Relaxed crystal structures

PbTa2V2O11 (Cm), relaxed in r2SCAN:
{"group": "Cm", "cell": {"a": 9.454, "b": 5.561, "c": 9.625, "beta": 108.63}, "sites": [["Pb", "2a", 0.003, 0, 0], ["Ta", "2a", 0.0878, 0, 0.3928], ["Ta", "2a", 0.8255, 0, 0.6107], ["V", "2a", 0.3725, 0, 0.1938], ["V", "2a", 0.5703, 0, 0.8106], ["O", "2a", 0.2486, 0, 0.2899], ["O", "2a", 0.269, 0, 0.0191], ["O", "2a", 0.5909, 0, 0.9863], ["O", "2a", 0.746, 0, 0.787], ["O", "2a", 0.9239, 0, 0.4661], ["O", "4b", 0.1898, 0.251, 0.5188], ["O", "4b", 0.4827, 0.2589, 0.2298], ["O", "4b", 0.4736, 0.259, 0.7381]]}

Li2TaVO6 (R3), relaxed in r2SCAN:
{"group": "R3", "cell": {"a": 5.042, "c": 13.551}, "sites": [["Li", "3a", 0, 0, 0.282], ["Li", "3a", 0, 0, 0.7698], ["Ta", "3a", 0, 0, -0.006], ["V", "3a", 0, 0, 0.4956], ["O", "9b", 0.0504, 0.3505, 0.057], ["O", "9b", 0.6729, 0.9522, 0.5537]]}

K3Ta3V2O14 (P31m), relaxed in r2SCAN:
{"group": "P31m", "cell": {"a": 9.366, "c": 4.02}, "sites": [["K", "3c", 0.6005, 0, 0.97], ["Ta", "3c", 0.2283, 0, 0.4534], ["V", "2b", "1/3", "2/3", 0.4883], ["O", "2b", "1/3", "2/3", 0.8936], ["O", "3c", 0.2385, 0, 0.9121], ["O", "3c", 0.824, 0, 0.4163], ["O", "6d", 0.4708, 0.1694, 0.3985]]}

Ag2TaVO6 (R3), relaxed in r2SCAN:
{"group": "R3", "cell": {"a": 5.438, "c": 13.545}, "sites": [["Ag", "3a", 0, 0, 0.26], ["Ag", "3a", 0, 0, 0.7586], ["Ta", "3a", 0, 0, 0.0148], ["V", "3a", 0, 0, 0.517], ["O", "9b", 0.1129, 0.3408, 0.0821], ["O", "9b", 0.6791, 0.8918, 0.5778]]}

AgTaO3 (R-3c), relaxed in r2SCAN:
{"group": "R-3c", "cell": {"a": 5.522, "c": 13.763}, "sites": [["Ag", "6a", 0, 0, 0.25], ["Ta", "6b", 0, 0, 0], ["O", "18e", 0.4421, 0, 0.25]]}

Li3Ta2VO9 (P3c1), relaxed in r2SCAN:
{"group": "P3c1", "cell": {"a": 5.07, "c": 13.63}, "sites": [["Li", "2a", 0, 0, 0.281], ["Li", "2b", "1/3", "2/3", 0.9335], ["Li", "2c", "2/3", "1/3", 0.6039], ["V", "2a", 0, 0, -0.008], ["Ta", "2b", "1/3", "2/3", 0.6546], ["Ta", "2c", "2/3", "1/3", 0.3262], ["O", "6d", 0.0494, 0.327, 0.0515], ["O", "6d", 0.3785, 0.0124, 0.7198], ["O", "6d", 0.7183, 0.683, 0.3908]]}

Rb3Ta3V2O14 (P31m), relaxed in r2SCAN:
{"group": "P31m", "cell": {"a": 9.44, "c": 4.03}, "sites": [["Rb", "3c", 0.6015, 0, 0.955], ["Ta", "3c", 0.2282, 0, 0.4537], ["V", "2b", "1/3", "2/3", 0.4875], ["O", "2b", "1/3", "2/3", 0.8916], ["O", "3c", 0.2403, 0, 0.9119], ["O", "3c", 0.8294, 0, 0.4188], ["O", "6d", 0.4692, 0.1732, 0.4014]]}

BaTa2V2O11 (Cm), relaxed in r2SCAN:
{"group": "Cm", "cell": {"a": 9.589, "b": 5.554, "c": 9.936, "beta": 108.52}, "sites": [["Ba", "2a", 0.98, 0, 0], ["Ta", "2a", 0.0857, 0, 0.3931], ["Ta", "2a", 0.8234, 0, 0.6073], ["V", "2a", 0.3629, 0, 0.1979], ["V", "2a", 0.5627, 0, 0.8024], ["O", "2a", 0.2208, 0, 0.2692], ["O", "2a", 0.2861, 0, 0.0248], ["O", "2a", 0.6, 0, 0.9755], ["O", "2a", 0.7285, 0, 0.7659], ["O", "2a", 0.9361, 0, 0.4807], ["O", "4b", 0.1959, 0.2498, 0.51], ["O", "4b", 0.47, 0.2576, 0.2433], ["O", "4b", 0.4628, 0.2584, 0.7398]]}

Na2TaVO6 (R3), relaxed in r2SCAN:
{"group": "R3", "cell": {"a": 5.376, "c": 13.41}, "sites": [["Na", "3a", 0, 0, 0.27], ["Na", "3a", 0, 0, 0.7673], ["Ta", "3a", 0, 0, 0.014], ["V", "3a", 0, 0, 0.5155], ["O", "9b", 0.1093, 0.3432, 0.0809], ["O", "9b", 0.6769, 0.8954, 0.5767]]}

Li2TaVO6 (R3), relaxed in HSE06:
{"group": "R3", "cell": {"a": 5.045, "c": 13.542}, "sites": [["Li", "3a", 0, 0, 0.282], ["Li", "3a", 0, 0, 0.7663], ["Ta", "3a", 0, 0, -0.0075], ["V", "3a", 0, 0, 0.4946], ["O", "9b", 0.0529, 0.3502, 0.0552], ["O", "9b", 0.6748, 0.949, 0.5517]]}
